Relaxed structures from a DFT study of Zr on Ge's site in GeSi3 (P-4m2)

They can include metastable forms and reference structures, such as a clean host or a free molecule. Learned potentials proposed many of the starting structures, and made any amorphous part.

A periodic cell (Ge11Si36Zr), relaxed in r2SCAN:
48
Lattice="-3.8855 -7.7711 -5.4926 3.8855 -7.7711 5.4926 -7.7711 3.8855 5.4926" pbc="T T T"
Si -5.744 -5.899 -2.825
Si -1.89 -9.739 -2.658
Si -5.747 -3.941 -1.462
Si -1.98 -3.911 -1.463
Si -1.914 -11.684 -1.37
Si -5.842 -7.763 -1.388
Si -1.931 -7.746 -1.414
Ge 0.013 -11.829 0.026
Ge -3.878 -11.648 0.003
Ge -0.01 -7.785 0.005
Ge -7.773 -7.737 0.026
Ge -3.867 -7.739 -0.022
Ge -7.639 -3.875 0.005
Ge -3.864 -3.891 0.008
Ge -0.042 -3.847 -0.025
Si 0.032 -13.988 1.172
Si -0.016 -9.782 1.366
Si -3.845 -9.676 1.353
Si -7.77 -5.804 1.419
Si -3.889 -5.824 1.409
Si -0.028 -5.802 1.372
Si -7.743 -1.928 1.395
Si -3.892 -1.944 1.407
Si -0.031 -2.035 1.692
Si -9.745 -1.997 2.647
Si -1.935 -9.728 2.748
Si -5.77 -9.594 2.677
Si 1.884 -9.704 2.756
Si -5.829 -5.78 2.768
Si -1.952 -5.827 2.76
Si -5.828 -1.895 2.769
Si -2.03 -1.988 2.86
Si -5.613 -11.45 4.049
Si 1.722 -7.657 4.009
Si -1.978 -7.778 4.089
Si -5.839 -7.72 4.099
Si -5.832 -3.842 4.109
Si -5.818 0.067 4.102
Si -1.981 -3.93 4.156
Zr -7.75 3.107 4.978
Ge -0.09 -7.754 5.536
Ge -3.904 -7.746 5.513
Ge -3.91 -3.881 5.55
Si 0.017 -5.805 6.913
Si -3.879 -1.915 6.899
Si -3.898 -5.806 6.952
Si -5.865 -1.87 8.172
Si -1.912 -5.742 8.273

A periodic cell (Ge11Si36Zr, charge +2), relaxed in r2SCAN:
48
Lattice="-3.8855 -7.7711 -5.4926 3.8855 -7.7711 5.4926 -7.7711 3.8855 5.4926" pbc="T T T"
Si -5.759 -5.894 -2.793
Si -1.904 -9.685 -2.678
Si -1.954 -11.632 -1.372
Si -5.845 -7.751 -1.353
Si -1.947 -7.733 -1.377
Si -5.763 -3.907 -1.447
Si -2.011 -3.89 -1.423
Ge -3.89 -11.61 0.019
Ge -3.882 -7.722 0.015
Ge -7.667 -3.863 0.014
Ge -3.898 -3.858 0.037
Ge -0.051 -3.922 0.031
Ge -7.772 -7.709 0.058
Si 0.022 -13.871 1.232
Si -3.858 -9.66 1.386
Si -0.038 -9.747 1.389
Si -7.766 -5.774 1.441
Si -3.896 -5.798 1.427
Si -7.739 -1.906 1.416
Si -3.89 -1.905 1.434
Si -0.03 -5.854 1.46
Si -0.035 -1.88 1.639
Si 1.885 -9.693 2.749
Si -5.786 -9.585 2.716
Si 1.923 -5.747 2.73
Si -9.725 -1.995 2.669
Si -1.945 -9.707 2.764
Si -1.974 -5.807 2.787
Si -5.826 -5.746 2.776
Si -5.83 -1.877 2.779
Si -2.01 -1.95 2.856
Si -1.962 -7.755 4.106
Si -5.822 -7.686 4.105
Si 1.854 -7.599 4.145
Si -5.818 -3.819 4.122
Si -5.817 0.074 4.134
Si -5.72 -11.41 4.159
Si -1.966 -3.9 4.16
Zr -7.722 2.567 4.576
Ge -7.759 -7.886 5.481
Ge -3.894 -7.743 5.521
Ge -0.063 -7.739 5.537
Ge -7.767 -3.882 5.49
Ge -3.9 -3.834 5.549
Si -3.895 -5.787 6.921
Si 0.047 -5.772 6.907
Si -3.883 -1.891 6.925
Si -1.89 -5.757 8.229

A periodic cell (Ge11Si36Zr, charge -2), relaxed in r2SCAN:
48
Lattice="-3.8855 -7.7711 -5.4926 3.8855 -7.7711 5.4926 -7.7711 3.8855 5.4926" pbc="T T T"
Si -1.994 -9.743 -2.775
Si -5.831 -6.092 -2.759
Si -1.96 -11.706 -1.473
Si -5.772 -4.028 -1.475
Si -1.941 -3.909 -1.469
Si -1.947 -7.815 -1.433
Si -5.894 -7.914 -1.34
Ge -7.753 -3.932 -0.065
Ge -3.889 -7.805 -0.014
Ge -3.854 -3.896 -0.019
Ge -0.035 -3.75 0.008
Zr -0.261 -14.573 0.52
Si 0.032 -9.832 1.334
Si -0.013 -5.783 1.327
Si -7.73 -1.99 1.344
Si -0.011 -1.674 1.311
Si -3.859 -9.752 1.375
Si -7.793 -5.839 1.398
Si -3.865 -5.836 1.368
Si -3.849 -1.972 1.418
Si -0.029 -12.48 2.12
Si -5.782 -9.793 2.744
Si -1.907 -9.814 2.712
Si -1.924 -5.888 2.722
Si 1.892 -5.902 2.729
Si -5.805 -5.807 2.685
Si -9.663 -2.012 2.69
Si -1.883 -2.028 2.748
Si -5.812 -1.935 2.737
Si -5.729 -7.771 3.941
Si -1.922 -7.851 4.046
Si 2.02 -7.824 4.07
Si -1.938 -3.962 4.077
Si -5.822 -3.89 4.062
Si -5.857 0.014 4.1
Si -6.013 -11.605 4.287
Ge -7.682 -7.845 5.267
Ge -3.862 -7.795 5.457
Ge 0.025 -7.814 5.472
Ge -7.771 -3.897 5.48
Ge -3.879 -3.914 5.495
Ge 0.023 -3.937 5.491
Ge -3.935 -0.056 5.553
Si -3.866 -5.858 6.889
Si -0.026 -5.875 6.918
Si -3.894 -1.99 6.94
Si -5.825 -5.856 8.194
Si -1.968 -5.76 8.324

A periodic cell (Ge11Si36Zr, charge -2, atomic moments summing to 1 μB), relaxed in r2SCAN:
48
Lattice="-3.8855 -7.7711 -5.4926 3.8855 -7.7711 5.4926 -7.7711 3.8855 5.4926" pbc="T T T"
Si -1.99 -9.766 -2.782
Si -5.859 -5.98 -2.794
Si -1.964 -11.711 -1.469
Si -5.808 -3.988 -1.459
Si -1.947 -3.924 -1.465
Si -5.855 -7.869 -1.409
Si -1.937 -7.837 -1.432
Ge -7.785 -3.924 -0.066
Ge -3.884 -7.802 -0.028
Ge -3.873 -3.915 -0.018
Ge -0.027 -3.803 -0.004
Zr -0.033 -14.662 0.614
Si -7.737 -1.988 1.345
Si -0.008 -1.769 1.304
Si 0.031 -9.777 1.374
Si -3.877 -9.749 1.36
Si -3.881 -5.853 1.375
Si -7.795 -5.841 1.385
Si -0.002 -5.799 1.357
Si -3.862 -1.965 1.389
Si 0.005 -12.441 2.187
Si -5.801 -9.791 2.725
Si -1.931 -9.79 2.71
Si -1.938 -5.885 2.725
Si 1.922 -5.907 2.737
Si -5.826 -5.834 2.7
Si -9.658 -2.039 2.688
Si -5.815 -1.953 2.719
Si -1.9 -2.027 2.726
Si 1.953 -9.709 2.759
Si -5.774 -7.8 3.986
Si -1.926 -7.84 4.056
Si -1.949 -3.954 4.074
Si -5.827 -3.901 4.056
Si -5.858 -0.006 4.074
Si -6.005 -11.643 4.216
Si 2.098 -7.778 4.171
Ge -7.736 -7.811 5.338
Ge -3.874 -7.795 5.468
Ge 0.031 -7.801 5.455
Ge -7.767 -3.887 5.48
Ge -3.891 -3.914 5.485
Ge 0.012 -3.933 5.477
Ge -3.916 -0.031 5.495
Si -3.896 -5.853 6.886
Si -0.053 -5.865 6.893
Si -3.893 -1.97 6.894
Si -1.981 -5.793 8.282

A periodic cell (Ge11Si36Zr, charge -4), relaxed in r2SCAN:
48
Lattice="-3.8855 -7.7711 -5.4926 3.8855 -7.7711 5.4926 -7.7711 3.8855 5.4926" pbc="T T T"
Si -2.012 -9.697 -2.823
Si -2.025 -5.898 -2.807
Si -5.745 -5.795 -2.731
Si -1.888 -11.604 -1.448
Si -5.773 -7.762 -1.434
Si -1.898 -7.804 -1.447
Si -1.938 -4.003 -1.407
Si -5.843 -3.893 -1.343
Ge -3.807 -11.689 0.022
Ge -3.824 -7.785 -0.005
Ge -7.707 -7.746 -0.022
Ge -7.837 -3.86 0.019
Ge 0.013 -7.839 0.054
Ge -3.868 -3.899 0.052
Ge 0.012 -3.922 0.061
Si -0.078 -13.834 1.225
Si -0.067 -1.773 1.198
Si -3.792 -9.722 1.404
Si -3.826 -5.852 1.434
Si -7.756 -5.817 1.413
Si -7.777 -1.931 1.432
Si 0.11 -9.805 1.463
Si 0.137 -5.882 1.468
Si -3.874 -2.029 1.542
Si -1.857 -9.757 2.776
Si -5.718 -9.703 2.752
Si -5.791 -5.825 2.774
Si -1.853 -5.843 2.792
Si -1.855 -1.989 2.77
Si -5.845 -1.941 2.819
Si 0.813 -7.745 3.251
Si -5.75 -7.767 4.1
Si -1.697 -7.806 4.12
Si -5.811 -3.885 4.139
Si -1.9 -3.905 4.14
Si -5.821 0.034 4.11
Si -6.013 -11.569 4.18
Zr 2.958 -7.818 4.727
Ge -7.715 -7.838 5.506
Ge -3.762 -7.763 5.492
Ge -3.85 -3.893 5.554
Ge 0.243 -7.823 5.718
Si -3.846 -5.842 6.942
Si -3.79 -1.898 6.897
Si 0.032 -5.806 6.998
Si -1.928 -5.749 8.312
Si -5.714 -5.915 8.363
Si -5.609 -1.934 8.355

A periodic cell (Ge11Si36Zr, charge -4, atomic moments summing to 0.8 μB), relaxed in r2SCAN:
48
Lattice="-3.8855 -7.7711 -5.4926 3.8855 -7.7711 5.4926 -7.7711 3.8855 5.4926" pbc="T T T"
Si -2.006 -9.682 -2.806
Si -2.011 -5.863 -2.799
Si -5.723 -5.789 -2.736
Si -1.88 -11.591 -1.429
Si -5.776 -7.754 -1.42
Si -1.898 -7.77 -1.44
Si -1.924 -3.958 -1.407
Si -5.849 -3.89 -1.35
Ge -3.802 -11.671 0.025
Ge -3.824 -7.767 0.01
Ge -7.715 -7.742 -0.014
Ge -7.852 -3.855 0.007
Ge -3.866 -3.874 0.038
Ge 0.019 -7.791 0.051
Ge 0.018 -3.895 0.06
Si -0.043 -13.793 1.217
Si -0.056 -1.762 1.221
Si -3.803 -9.714 1.417
Si -7.762 -5.804 1.414
Si -3.824 -5.825 1.436
Si -7.772 -1.934 1.433
Si 0.125 -9.747 1.475
Si 0.145 -5.855 1.495
Si -3.864 -1.992 1.522
Si -5.737 -9.733 2.77
Si -1.855 -9.748 2.778
Si -5.795 -5.828 2.774
Si -1.855 -5.838 2.8
Si -1.855 -1.976 2.776
Si -5.835 -1.942 2.809
Si 0.784 -7.77 3.287
Si -5.767 -7.781 4.098
Si -1.755 -7.805 4.127
Si -5.805 -3.886 4.134
Si -1.894 -3.895 4.14
Si -5.819 0.032 4.106
Si -6.055 -11.607 4.201
Zr 2.919 -7.781 4.786
Ge -7.714 -7.798 5.529
Ge -3.781 -7.775 5.484
Ge -3.842 -3.89 5.549
Ge 0.171 -7.788 5.703
Si -3.82 -5.854 6.923
Si -3.789 -1.897 6.897
Si 0.046 -5.793 6.996
Si -1.901 -5.75 8.308
Si -5.663 -5.869 8.366
Si -5.609 -1.917 8.372

A periodic cell (Ge11Si36Zr, charge -3, atomic moments summing to 0.5 μB), relaxed in r2SCAN:
48
Lattice="-3.8855 -7.7711 -5.4926 3.8855 -7.7711 5.4926 -7.7711 3.8855 5.4926" pbc="T T T"
Si -5.844 -6.075 -2.858
Si -2.005 -9.74 -2.793
Si -1.954 -11.688 -1.476
Si -1.947 -7.809 -1.451
Si -5.779 -4.03 -1.514
Si -1.93 -3.907 -1.462
Si -5.896 -7.881 -1.4
Ge -7.778 -3.937 -0.103
Ge -3.899 -7.804 -0.05
Ge -0.013 -7.799 0.001
Ge -3.866 -3.91 -0.031
Ge -0.027 -3.792 0.018
Zr 0.052 -14.596 0.719
Si -3.882 -9.748 1.34
Si -7.73 -1.996 1.325
Si -0.027 -1.721 1.291
Si 0.053 -9.822 1.403
Si -3.881 -5.85 1.356
Si -7.806 -5.839 1.378
Si -0.003 -5.812 1.362
Si -3.863 -1.972 1.392
Si -0.002 -12.412 2.186
Si -5.795 -9.794 2.717
Si -1.939 -9.798 2.699
Si -1.946 -5.891 2.721
Si -5.822 -5.822 2.679
Si -9.628 -2.01 2.683
Si -5.817 -1.95 2.713
Si -1.902 -2.031 2.728
Si 1.973 -9.675 2.805
Si 1.917 -5.913 2.77
Si -5.764 -7.788 3.953
Si -1.932 -7.85 4.049
Si -1.956 -3.959 4.07
Si -5.84 -3.9 4.056
Si -5.866 -0.006 4.08
Si -6.036 -11.624 4.225
Si 2.135 -7.743 4.252
Ge -7.71 -7.838 5.311
Ge -3.882 -7.795 5.46
Ge 0.021 -7.801 5.455
Ge -3.9 -3.927 5.487
Ge 0.013 -3.946 5.472
Ge -3.933 -0.051 5.521
Si -3.905 -5.86 6.897
Si -0.072 -5.876 6.908
Si -3.909 -1.987 6.911
Si -1.993 -5.779 8.294

A periodic cell (Ge11Si36Zr, charge -3, atomic moments summing to 1.3 μB), relaxed in r2SCAN:
48
Lattice="-3.8855 -7.7711 -5.4926 3.8855 -7.7711 5.4926 -7.7711 3.8855 5.4926" pbc="T T T"
Si -5.856 -6.018 -2.86
Si -2.003 -9.754 -2.798
Si -1.965 -11.693 -1.477
Si -5.788 -4.009 -1.499
Si -1.933 -3.928 -1.472
Si -5.854 -7.867 -1.429
Si -1.937 -7.827 -1.443
Ge -7.762 -3.934 -0.085
Ge -3.888 -7.798 -0.038
Ge -0.003 -7.791 0
Ge -3.871 -3.917 -0.029
Ge -0.024 -3.797 0.001
Zr 0.023 -14.635 0.683
Si -7.722 -1.996 1.337
Si -0.02 -1.744 1.286
Si 0.041 -9.8 1.391
Si -3.886 -9.745 1.352
Si -3.888 -5.852 1.371
Si -7.796 -5.841 1.38
Si 0 -5.804 1.356
Si -3.862 -1.958 1.38
Si 0.012 -12.447 2.25
Si -5.803 -9.789 2.729
Si -1.938 -9.789 2.705
Si -1.943 -5.886 2.72
Si -5.833 -5.84 2.704
Si -9.643 -2.044 2.669
Si -5.809 -1.951 2.714
Si -1.901 -2.025 2.71
Si 1.96 -9.684 2.796
Si 1.917 -5.914 2.756
Si -5.794 -7.801 3.999
Si -1.939 -7.839 4.054
Si -5.835 -3.901 4.058
Si -1.959 -3.949 4.061
Si -5.855 -0.002 4.07
Si -6.005 -11.632 4.227
Si 2.133 -7.749 4.234
Ge -7.756 -7.858 5.36
Ge 0.022 -7.797 5.44
Ge -3.884 -7.794 5.474
Ge -3.895 -3.922 5.486
Ge 0.001 -3.927 5.461
Ge -3.908 -0.038 5.493
Si -3.904 -5.852 6.902
Si -0.077 -5.862 6.88
Si -3.9 -1.976 6.901
Si -1.984 -5.778 8.285

A periodic cell (Ge11Si36Zr, charge -1, atomic moments summing to 0.5 μB), relaxed in r2SCAN:
48
Lattice="-3.8855 -7.7711 -5.4926 3.8855 -7.7711 5.4926 -7.7711 3.8855 5.4926" pbc="T T T"
Si -1.972 -9.758 -2.761
Si -5.855 -5.992 -2.74
Si -1.967 -11.723 -1.458
Si -5.849 -7.883 -1.373
Si -1.928 -7.833 -1.415
Si -5.802 -3.981 -1.444
Si -1.951 -3.931 -1.447
Ge -3.873 -7.795 -0.009
Ge -7.777 -3.919 -0.042
Ge -3.873 -3.91 -0.003
Ge -0.024 -3.761 0.006
Zr -0.32 -14.67 0.443
Si 0.014 -9.795 1.33
Si -0.004 -5.777 1.34
Si -0.003 -1.728 1.339
Si -3.862 -9.743 1.376
Si -7.787 -5.839 1.397
Si -3.87 -5.846 1.391
Si -7.728 -1.98 1.352
Si -3.855 -1.969 1.41
Si 0.009 -12.52 2.149
Si -5.794 -9.778 2.728
Si -1.911 -9.798 2.712
Si -1.917 -5.876 2.727
Si -5.817 -5.824 2.709
Si -9.642 -2.03 2.714
Si -1.896 -2.021 2.745
Si -5.812 -1.935 2.736
Si 2.01 -7.866 4.008
Si -5.753 -7.792 3.982
Si -1.912 -7.837 4.047
Si -1.94 -3.951 4.08
Si -5.821 -3.889 4.059
Si -5.853 0.011 4.094
Si -6.003 -11.599 4.25
Ge -7.716 -7.83 5.324
Ge -3.854 -7.794 5.462
Ge 0.04 -7.811 5.471
Ge -7.755 -3.878 5.484
Ge -3.883 -3.919 5.485
Ge 0.014 -3.923 5.489
Ge -3.914 -0.028 5.514
Si -3.86 -5.858 6.885
Si -0.03 -5.858 6.9
Si -3.879 -1.977 6.893
Si -5.835 -5.907 8.169
Si -5.85 -2.007 8.199
Si -1.968 -5.771 8.319

A periodic cell (Ge11Si36Zr, charge +1, atomic moments summing to 0.5 μB), relaxed in r2SCAN:
48
Lattice="-3.8855 -7.7711 -5.4926 3.8855 -7.7711 5.4926 -7.7711 3.8855 5.4926" pbc="T T T"
Si -5.734 -5.913 -2.836
Si -1.894 -9.721 -2.669
Si -5.747 -3.941 -1.468
Si -1.999 -3.912 -1.453
Si -1.926 -11.672 -1.371
Si -5.846 -7.758 -1.378
Si -1.936 -7.741 -1.406
Ge -3.882 -11.638 0.002
Ge -0.005 -7.794 -0.002
Ge -7.776 -7.725 0.033
Ge -3.872 -7.737 -0.018
Ge -7.635 -3.871 0.008
Ge -3.881 -3.882 0.016
Ge -0.06 -3.893 -0.002
Si 0.025 -14.035 1.138
Si -0.021 -9.788 1.373
Si -3.842 -9.671 1.357
Si -7.768 -5.793 1.426
Si -3.895 -5.82 1.413
Si -0.032 -5.837 1.407
Si -7.745 -1.917 1.408
Si -3.897 -1.93 1.42
Si -0.038 -2.009 1.677
Si -9.755 -2.013 2.63
Si -5.767 -9.579 2.68
Si -1.935 -9.727 2.75
Si 1.884 -9.699 2.757
Si -5.829 -5.761 2.769
Si -1.965 -5.826 2.766
Si -5.835 -1.876 2.776
Si -2.028 -1.976 2.858
Si -5.627 -11.416 4.081
Si -1.974 -7.773 4.095
Si -5.833 -7.703 4.103
Si 1.77 -7.636 4.063
Si -5.827 -3.826 4.115
Si -5.831 0.092 4.126
Si -1.975 -3.926 4.155
Zr -7.716 2.874 4.794
Ge -7.755 -7.955 5.505
Ge -0.084 -7.751 5.537
Ge -3.9 -7.743 5.517
Ge -3.905 -3.86 5.546
Si -3.897 -5.791 6.95
Si 0.033 -5.792 6.912
Si -3.877 -1.903 6.908
Si -5.858 -1.872 8.185
Si -1.901 -5.734 8.252

A periodic cell (Ge11Si36Zr, charge +2), relaxed in r2SCAN:
48
Lattice="-3.8855 -7.7711 -5.4926 3.8855 -7.7711 5.4926 -7.7711 3.8855 5.4926" pbc="T T T"
Si -5.828 -5.906 -2.781
Si -2.008 -5.898 -2.815
Si -1.961 -9.723 -2.682
Si -2.007 -11.668 -1.375
Si -5.896 -7.779 -1.362
Si -1.997 -7.765 -1.389
Si -5.827 -3.93 -1.427
Si -2.049 -3.917 -1.423
Ge -0.047 -11.786 -0.01
Ge -0.055 -7.793 0.002
Ge -3.932 -7.75 0.004
Ge -0.095 -3.953 0.03
Ge -7.734 -3.891 0.023
Ge -3.941 -3.892 0.029
Ge -7.824 -7.748 0.051
Si -0.041 -13.835 1.275
Si -0.097 -9.771 1.387
Si -3.912 -9.684 1.383
Si -7.82 -5.812 1.436
Si -3.952 -5.83 1.421
Si -7.796 -1.936 1.421
Si -3.938 -1.941 1.427
Si -0.086 -5.878 1.456
Si -0.085 -1.919 1.626
Si 1.827 -9.733 2.736
Si -5.839 -9.63 2.714
Si 1.868 -5.784 2.727
Si -2.002 -9.74 2.766
Si -5.88 -5.789 2.775
Si -2.032 -5.837 2.784
Si -2.057 -1.981 2.849
Si -5.879 -1.912 2.773
Si -2.024 -7.785 4.104
Si -5.884 -7.731 4.1
Si 1.793 -7.642 4.133
Si -5.88 -3.856 4.115
Si -5.867 0.036 4.124
Si -5.776 -11.454 4.153
Si -2.025 -3.929 4.156
Zr -7.786 2.534 4.571
Ge -3.957 -7.78 5.516
Ge -0.117 -7.774 5.529
Ge -3.961 -3.875 5.544
Ge -0.06 -3.864 5.509
Si -3.951 -5.829 6.913
Si -0.009 -5.804 6.895
Si -3.937 -1.931 6.922
Si -1.944 -5.796 8.219

A periodic cell (Ge11Si36Zr, charge +2), relaxed in r2SCAN:
48
Lattice="-3.8855 -7.7711 -5.4926 3.8855 -7.7711 5.4926 -7.7711 3.8855 5.4926" pbc="T T T"
Zr -3.742 -7.739 -4.726
Si -5.873 -5.818 -2.77
Si -1.983 -7.779 -1.455
Si -1.997 -11.676 -1.424
Si -5.803 -7.779 -1.426
Si -5.839 -3.858 -1.414
Si -1.971 -3.873 -1.444
Ge -3.885 -7.784 -0.011
Ge -7.815 -3.891 -0.038
Ge -3.888 -3.896 -0.031
Si -7.766 -5.841 1.349
Si -7.761 -1.933 1.348
Si -3.897 -1.946 1.344
Si -3.897 -9.713 1.403
Si 0.018 -9.635 1.429
Si 0.024 -5.921 1.429
Si -3.878 -5.829 1.362
Si -0.032 -13.054 1.534
Si -0.038 -2.439 1.47
Si -5.848 -9.727 2.74
Si -1.95 -9.701 2.726
Si -9.72 -5.854 2.69
Si -5.821 -5.826 2.692
Si -1.947 -5.839 2.72
Si -5.822 -1.957 2.693
Si -1.978 -1.965 2.715
Si -9.701 -1.934 2.691
Si -5.786 -7.756 4.024
Si -5.808 -3.891 4.036
Si -5.789 -0.022 4.013
Si -5.954 -11.644 4.126
Si -1.941 -7.767 4.08
Si -1.95 -3.92 4.09
Si 2.11 -7.772 4.26
Ge -7.763 -7.583 5.334
Ge -7.755 -0.204 5.335
Ge -7.755 -3.89 5.416
Ge -3.885 -7.755 5.47
Ge 0.018 -7.76 5.462
Ge -3.897 -3.883 5.479
Ge -0.023 -3.876 5.498
Ge -3.889 -0.019 5.458
Si -3.889 -5.827 6.879
Si -0.045 -5.828 6.879
Si -3.89 -1.948 6.879
Si -1.974 -5.803 8.246
Si -5.786 -5.768 8.268
Si -5.79 -2.002 8.277

A periodic cell (Ge11Si36Zr, charge +1, atomic moments summing to 0.6 μB), relaxed in r2SCAN:
48
Lattice="-3.8855 -7.7711 -5.4926 3.8855 -7.7711 5.4926 -7.7711 3.8855 5.4926" pbc="T T T"
Si -2.026 -9.756 -2.776
Si -2.001 -5.791 -2.775
Si -5.937 -5.814 -2.69
Si -1.983 -7.77 -1.458
Si -1.964 -11.681 -1.399
Si -5.877 -7.792 -1.401
Si -5.904 -3.871 -1.379
Si -1.995 -3.898 -1.38
Ge -3.905 -7.765 -0.054
Ge -0.024 -7.784 -0.026
Ge -0.027 -4.018 -0.022
Ge -7.884 -3.884 -0.044
Ge -3.944 -3.904 0.009
Zr -10.925 -3.898 0.56
Si -3.863 -9.695 1.34
Si -3.912 -5.854 1.393
Si -7.849 -5.85 1.369
Si -3.945 -1.955 1.393
Si -7.847 -1.93 1.366
Si -0.153 -13.343 1.5
Si 0.032 -9.672 1.453
Si 0.024 -5.915 1.463
Si -0.194 -2.208 1.473
Si -5.814 -9.662 2.623
Si -1.954 -9.722 2.724
Si -1.959 -5.86 2.741
Si -5.875 -5.832 2.708
Si -5.894 -1.967 2.713
Si 1.997 -9.688 2.822
Si 2.001 -5.92 2.832
Si -2.073 -2.009 2.815
Si -5.833 -11.665 3.794
Si -5.829 -7.778 4.041
Si -1.877 -7.799 4.087
Si -1.992 -3.95 4.133
Si -5.856 -3.905 4.066
Si -5.879 -0.024 4.051
Si 2.316 -7.818 4.336
Ge -3.873 -7.786 5.433
Ge 0.138 -7.808 5.44
Ge -7.761 -7.677 5.453
Ge -3.933 -3.927 5.499
Ge -0.021 -3.908 5.488
Ge -3.952 -0.022 5.462
Si -0.006 -5.882 6.848
Si -3.928 -5.884 6.873
Si -3.922 -1.956 6.87
Si -1.952 -5.907 8.129

A periodic cell (Ge11Si36Zr), relaxed in r2SCAN:
48
Lattice="-3.8855 -7.7711 -5.4926 3.8855 -7.7711 5.4926 -7.7711 3.8855 5.4926" pbc="T T T"
Si -2.022 -9.718 -2.756
Si -5.941 -5.78 -2.655
Si -2.001 -5.767 -2.746
Si -1.944 -11.641 -1.389
Si -5.871 -7.762 -1.382
Si -1.973 -7.741 -1.432
Si -1.984 -3.874 -1.362
Si -5.901 -3.843 -1.354
Ge -3.889 -11.649 0.019
Ge -3.899 -7.735 -0.025
Ge -0.021 -7.75 0.014
Ge -0.018 -3.967 0.013
Ge -7.873 -3.853 -0.006
Ge -3.935 -3.876 0.041
Zr -10.923 -3.866 0.552
Si -3.846 -9.669 1.356
Si -7.834 -5.814 1.394
Si -3.905 -5.826 1.416
Si -7.84 -1.906 1.39
Si -3.938 -1.925 1.414
Si -0.164 -13.352 1.515
Si 0.041 -9.647 1.465
Si 0.034 -5.867 1.472
Si -0.206 -2.134 1.483
Si -5.796 -9.633 2.643
Si -5.865 -5.809 2.746
Si -5.887 -1.934 2.745
Si -1.941 -9.694 2.756
Si -1.948 -5.827 2.77
Si 1.999 -9.668 2.852
Si 2.01 -5.881 2.856
Si -2.074 -1.985 2.853
Si -5.819 -11.64 3.807
Si -5.819 -7.76 4.069
Si -1.865 -7.768 4.104
Si -5.853 -3.874 4.093
Si -5.869 0.014 4.074
Si -1.988 -3.918 4.16
Si 2.319 -7.787 4.334
Ge -3.859 -7.76 5.466
Ge 0.148 -7.785 5.468
Ge -7.752 -7.659 5.496
Ge -3.93 -3.904 5.536
Ge -3.942 0.012 5.494
Si -3.924 -5.856 6.896
Si 0.003 -5.853 6.858
Si -3.909 -1.925 6.888
Si -1.939 -5.882 8.144

A periodic cell (Ge11Si36Zr, charge -1, atomic moments summing to 0.3 μB), relaxed in r2SCAN:
48
Lattice="-3.8855 -7.7711 -5.4926 3.8855 -7.7711 5.4926 -7.7711 3.8855 5.4926" pbc="T T T"
Si -2.022 -9.734 -2.747
Si -5.944 -5.785 -2.654
Si -2.012 -5.763 -2.735
Si -1.923 -11.658 -1.392
Si -5.861 -7.773 -1.401
Si -1.973 -7.749 -1.449
Si -5.902 -3.847 -1.356
Si -1.97 -3.882 -1.349
Ge -3.879 -11.668 0.01
Ge -0.027 -7.764 0.012
Ge -3.894 -7.742 -0.034
Ge -0.007 -3.959 0.045
Ge -7.877 -3.861 -0.017
Ge -3.929 -3.884 0.046
Zr -10.839 -3.861 0.56
Si -3.839 -9.679 1.344
Si -7.844 -5.826 1.381
Si -3.907 -5.842 1.415
Si -7.855 -1.919 1.392
Si -3.939 -1.932 1.417
Si -0.174 -13.408 1.522
Si 0.052 -9.662 1.46
Si 0.043 -5.886 1.472
Si -0.2 -2.083 1.478
Si -5.79 -9.647 2.628
Si -5.871 -5.825 2.741
Si -5.895 -1.941 2.748
Si -1.933 -9.702 2.752
Si -1.944 -5.845 2.767
Si -2.064 -2.002 2.847
Si 2.006 -9.675 2.858
Si 2.02 -5.91 2.862
Si -5.815 -11.658 3.77
Si -5.818 -7.777 4.058
Si -1.849 -7.782 4.099
Si -5.859 -3.887 4.09
Si -1.99 -3.937 4.15
Si -5.872 0.005 4.075
Si 2.372 -7.806 4.351
Ge -3.854 -7.782 5.458
Ge 0.177 -7.801 5.463
Ge -7.737 -7.692 5.518
Ge -3.932 -3.925 5.532
Ge -3.931 -0.001 5.486
Si -3.93 -5.876 6.889
Si 0.003 -5.87 6.853
Si -3.91 -1.943 6.877
Si -1.942 -5.898 8.135
